Relaxed structures: Fm-3m NaCl(100) on P4/n SrBr2(001)

9 cells of NaCl(100) on 1 of SrBr2(001), with [01-1] along [100]; the film is strained by −1.5% and −1.5% in the plane and +0.8% along its normal. The learned potential PET-MAD placed the film on the substrate, for up to three pairs of terminations. DFT then relaxed up to 6 Å on each side of the interface, with the rest of the substrate held and the rest of the film rigid, and the same atoms of each slab alone.

The interface (60 Br, 63 Cl, 63 Na and 30 Sr atoms), relaxed in r2SCAN+rVV10:
216
Lattice="11.5981 0 0 0 11.5981 0 0 0 53.76" pbc="T T F"
Br 5.801 5.802 6.774
Br 10.686 3.169 8.023
Br 2.405 4.818 7.994
Br 9.191 6.784 7.989
Br 0.916 8.433 8.028
Sr 7.628 4.191 8.609
Sr 3.972 7.41 8.61
Sr 1.851 1.99 8.953
Sr 9.742 9.612 8.96
Br 8.168 1.005 9.63
Sr 0 5.803 9.558
Br 3.433 10.596 9.628
Br 4.79 2.443 9.69
Br 6.806 9.158 9.692
Br 0.001 -0.001 10.319
Br 5.799 5.8 10.462
Br 9.154 4.769 11.294
Br 2.442 6.83 11.296
Sr 5.798 0.004 11.422
Br 0.994 3.408 11.449
Br 10.605 8.193 11.452
Sr 9.836 1.864 12.187
Sr 3.95 4.086 12.24
Sr 7.644 7.516 12.243
Sr 1.763 9.741 12.188
Br 3.352 1.089 13.08
Br 6.888 2.447 13.08
Br 4.71 9.151 13.08
Br 8.246 10.509 13.08
Br 0 0 13.983
Br 5.799 5.799 13.983
Br 10.509 3.352 14.886
Br 2.447 4.71 14.886
Br 9.151 6.888 14.886
Br 1.089 8.246 14.886
Sr 1.881 1.719 15.764
Sr 7.518 3.919 15.764
Sr 4.08 7.68 15.764
Sr 9.717 9.879 15.764
Sr 0 5.799 16.522
Br 8.212 1.022 16.77
Br 4.777 2.413 16.77
Br 6.821 9.185 16.77
Br 3.386 10.576 16.77
Br 0 0 17.525
Br 5.799 5.799 17.525
Br 1.022 3.386 18.281
Br 9.185 4.777 18.281
Br 2.413 6.821 18.281
Br 10.576 8.212 18.281
Sr 5.799 0 18.529
Sr 9.879 1.881 19.286
Sr 3.919 4.08 19.286
Sr 7.68 7.518 19.286
Sr 1.719 9.717 19.286
Br 3.352 1.089 20.165
Br 6.888 2.447 20.165
Br 4.71 9.151 20.165
Br 8.246 10.509 20.165
Br 0 0 21.068
Br 5.799 5.799 21.068
Br 10.509 3.352 21.971
Br 2.447 4.71 21.971
Br 9.151 6.888 21.971
Br 1.089 8.246 21.971
Sr 1.86 1.752 22.79
Sr 9.719 9.874 22.823
Sr 7.515 3.953 22.912
Sr 4.086 7.624 22.876
Sr 11.563 5.799 23.609
Br 3.442 10.614 23.567
Br 4.776 2.471 23.706
Br 6.834 9.12 23.748
Br 8.25 1.049 23.769
Br 11.579 0.053 24.47
Br 5.766 5.788 24.899
Sr 5.835 0.017 25.416
Br 0.979 3.363 25.372
Br 9.204 4.807 25.43
Br 2.335 6.767 25.385
Br 10.541 8.235 25.372
Sr 1.833 9.806 26.031
Sr 3.851 3.829 26.345
Sr 9.847 1.806 26.424
Sr 7.591 7.735 26.421
Br 4.719 9.084 26.911
Br 3.404 0.911 26.975
Br 6.786 2.521 27.063
Br 8.215 10.63 27.125
Br 0.099 11.334 27.843
Cl 2.702 3.933 29.125
Cl 10.207 3.463 29.192
Cl 6.636 7.376 29.305
Na 0.563 5.64 29.741
Na 4.366 9.554 29.839
Na 4.396 1.727 29.868
Cl 10.195 7.527 29.939
Na 0.493 1.581 30.03
Cl 2.434 7.64 29.986
Na 8.254 9.584 30.021
Na 8.043 1.759 30.069
Na 8.387 5.442 30.07
Na 4.463 5.797 30.124
Na 0.404 9.659 30.211
Cl 6.236 11.393 30.214
Cl 6.255 3.785 30.309
Cl 2.51 11.448 30.39
Cl 9.948 11.544 30.558
Cl 0.504 5.566 32.689
Na 2.401 7.598 32.826
Na 10.183 7.567 32.814
Cl 0.519 1.827 32.907
Cl 8.27 5.627 32.869
Cl 4.345 5.676 32.891
Cl 4.4 9.43 32.917
Cl 8.206 9.437 32.944
Na 6.282 11.437 32.916
Cl 4.346 1.811 32.959
Cl 8.205 1.831 33.004
Na 2.459 3.704 33.01
Na 6.273 3.708 32.988
Na 10.166 3.669 33.015
Na 6.323 7.554 33.019
Cl 0.48 9.492 32.993
Na 2.472 11.416 33.011
Na 10.125 11.446 33.102
Na 0.497 1.769 35.756
Na 4.363 1.769 35.756
Na 8.229 1.769 35.756
Cl 2.43 3.702 35.756
Cl 6.296 3.702 35.756
Cl 10.162 3.702 35.756
Na 0.497 5.635 35.756
Na 4.363 5.635 35.756
Na 8.229 5.635 35.756
Cl 2.43 7.568 35.756
Cl 6.296 7.568 35.756
Cl 10.162 7.568 35.756
Na 0.497 9.501 35.756
Na 4.363 9.501 35.756
Na 8.229 9.501 35.756
Cl 2.43 11.434 35.756
Cl 6.296 11.434 35.756
Cl 10.162 11.434 35.756
Cl 0.497 1.769 38.555
Cl 4.363 1.769 38.555
Cl 8.229 1.769 38.555
Na 2.43 3.702 38.555
Na 6.296 3.702 38.555
Na 10.162 3.702 38.555
Cl 0.497 5.635 38.555
Cl 4.363 5.635 38.555
Cl 8.229 5.635 38.555
Na 2.43 7.568 38.555
Na 6.296 7.568 38.555
Na 10.162 7.568 38.555
Cl 0.497 9.501 38.555
Cl 4.363 9.501 38.555
Cl 8.229 9.501 38.555
Na 2.43 11.434 38.555
Na 6.296 11.434 38.555
Na 10.162 11.434 38.555
Na 0.497 1.769 41.353
Na 4.363 1.769 41.353
Na 8.229 1.769 41.353
Cl 2.43 3.702 41.353
Cl 6.296 3.702 41.353
Cl 10.162 3.702 41.353
Na 0.497 5.635 41.353
Na 4.363 5.635 41.353
Na 8.229 5.635 41.353
Cl 2.43 7.568 41.353
Cl 6.296 7.568 41.353
Cl 10.162 7.568 41.353
Na 0.497 9.501 41.353
Na 4.363 9.501 41.353
Na 8.229 9.501 41.353
Cl 2.43 11.434 41.353
Cl 6.296 11.434 41.353
Cl 10.162 11.434 41.353
Cl 0.501 1.769 44.138
Cl 4.367 1.769 44.138
Cl 8.233 1.769 44.138
Cl 0.501 5.635 44.138
Cl 4.367 5.635 44.138
Cl 8.233 5.635 44.138
Cl 0.501 9.501 44.138
Cl 4.367 9.501 44.138
Cl 8.233 9.501 44.138
Na 2.44 3.707 44.169
Na 6.306 3.707 44.169
Na 10.172 3.707 44.169
Na 2.44 7.573 44.169
Na 6.306 7.573 44.169
Na 10.172 7.573 44.169
Na 2.44 11.439 44.169
Na 6.306 11.439 44.169
Na 10.172 11.439 44.169
Na 0.501 1.768 46.892
Na 4.367 1.768 46.892
Na 8.233 1.768 46.892
Na 0.501 5.635 46.892
Na 4.367 5.635 46.892
Na 8.233 5.635 46.892
Na 0.501 9.501 46.892
Na 4.367 9.501 46.892
Na 8.233 9.501 46.892
Cl 2.433 3.7 47.004
Cl 6.3 3.7 47.004
Cl 10.165 3.7 47.004
Cl 2.433 7.566 47.004
Cl 6.3 7.566 47.004
Cl 10.165 7.566 47.004
Cl 2.433 11.432 47.004
Cl 6.3 11.432 47.004
Cl 10.165 11.432 47.004

The strained slab of Fm-3m NaCl(100) alone (63 Cl and 63 Na atoms), relaxed in r2SCAN+rVV10:
126
Lattice="11.5981 0 0 0 11.5981 0 0 0 30.24" pbc="T T F"
Cl 2.425 3.705 6.674
Cl 6.291 3.705 6.677
Cl 10.156 3.704 6.677
Cl 2.427 7.572 6.676
Cl 6.294 7.571 6.675
Cl 10.159 7.569 6.676
Cl 2.427 11.439 6.677
Cl 6.292 11.437 6.678
Cl 10.157 11.435 6.675
Na 0.491 1.772 6.788
Na 4.362 1.772 6.788
Na 8.224 1.772 6.79
Na 0.492 5.639 6.791
Na 4.36 5.64 6.789
Na 8.227 5.638 6.789
Na 0.494 9.505 6.79
Na 4.359 9.505 6.792
Na 8.226 9.504 6.787
Cl 0.491 1.772 9.533
Cl 4.359 1.775 9.537
Cl 8.223 1.772 9.537
Na 2.425 3.705 9.493
Na 6.291 3.709 9.5
Na 10.156 3.707 9.498
Cl 0.492 5.638 9.535
Cl 4.357 5.64 9.535
Cl 8.224 5.638 9.536
Na 2.423 7.573 9.502
Na 6.291 7.571 9.497
Na 10.157 7.574 9.496
Cl 0.492 9.505 9.533
Cl 4.357 9.505 9.536
Cl 8.223 9.504 9.535
Na 2.425 11.439 9.501
Na 6.291 11.438 9.501
Na 10.157 11.438 9.497
Na 0.491 1.777 12.318
Na 4.357 1.777 12.318
Na 8.223 1.777 12.318
Cl 2.424 3.71 12.318
Cl 6.29 3.71 12.318
Cl 10.156 3.71 12.318
Na 0.491 5.643 12.318
Na 4.357 5.643 12.318
Na 8.223 5.643 12.318
Cl 2.424 7.576 12.318
Cl 6.29 7.576 12.318
Cl 10.156 7.576 12.318
Na 0.491 9.509 12.318
Na 4.357 9.509 12.318
Na 8.223 9.509 12.318
Cl 2.424 11.442 12.318
Cl 6.29 11.442 12.318
Cl 10.156 11.442 12.318
Cl 0.491 1.777 15.117
Cl 4.357 1.777 15.117
Cl 8.223 1.777 15.117
Na 2.424 3.71 15.117
Na 6.29 3.71 15.117
Na 10.156 3.71 15.117
Cl 0.491 5.643 15.117
Cl 4.357 5.643 15.117
Cl 8.223 5.643 15.117
Na 2.424 7.576 15.117
Na 6.29 7.576 15.117
Na 10.156 7.576 15.117
Cl 0.491 9.509 15.117
Cl 4.357 9.509 15.117
Cl 8.223 9.509 15.117
Na 2.424 11.442 15.117
Na 6.29 11.442 15.117
Na 10.156 11.442 15.117
Na 0.491 1.777 17.916
Na 4.357 1.777 17.916
Na 8.223 1.777 17.916
Cl 2.424 3.71 17.916
Cl 6.29 3.71 17.916
Cl 10.156 3.71 17.916
Na 0.491 5.643 17.916
Na 4.357 5.643 17.916
Na 8.223 5.643 17.916
Cl 2.424 7.576 17.916
Cl 6.29 7.576 17.916
Cl 10.156 7.576 17.916
Na 0.491 9.509 17.916
Na 4.357 9.509 17.916
Na 8.223 9.509 17.916
Cl 2.424 11.442 17.916
Cl 6.29 11.442 17.916
Cl 10.156 11.442 17.916
Cl 0.495 1.777 20.7
Cl 4.361 1.777 20.7
Cl 8.227 1.777 20.7
Na 2.434 3.714 20.731
Na 6.301 3.714 20.731
Na 10.166 3.714 20.731
Cl 0.495 5.643 20.7
Cl 4.361 5.643 20.7
Cl 8.227 5.643 20.7
Na 2.434 7.58 20.731
Na 6.301 7.58 20.731
Na 10.166 7.58 20.731
Cl 0.495 9.509 20.7
Cl 4.361 9.509 20.7
Cl 8.227 9.509 20.7
Na 2.434 11.446 20.731
Na 6.301 11.446 20.731
Na 10.166 11.446 20.731
Na 0.495 1.776 23.455
Na 4.361 1.776 23.455
Na 8.227 1.776 23.455
Na 0.495 5.642 23.455
Na 4.361 5.642 23.455
Na 8.227 5.642 23.455
Na 0.495 9.508 23.455
Na 4.361 9.508 23.455
Na 8.227 9.508 23.455
Cl 2.427 3.708 23.566
Cl 6.293 3.708 23.566
Cl 10.159 3.708 23.566
Cl 2.427 7.574 23.566
Cl 6.293 7.574 23.566
Cl 10.159 7.574 23.566
Cl 2.427 11.44 23.566
Cl 6.293 11.44 23.566
Cl 10.159 11.44 23.566
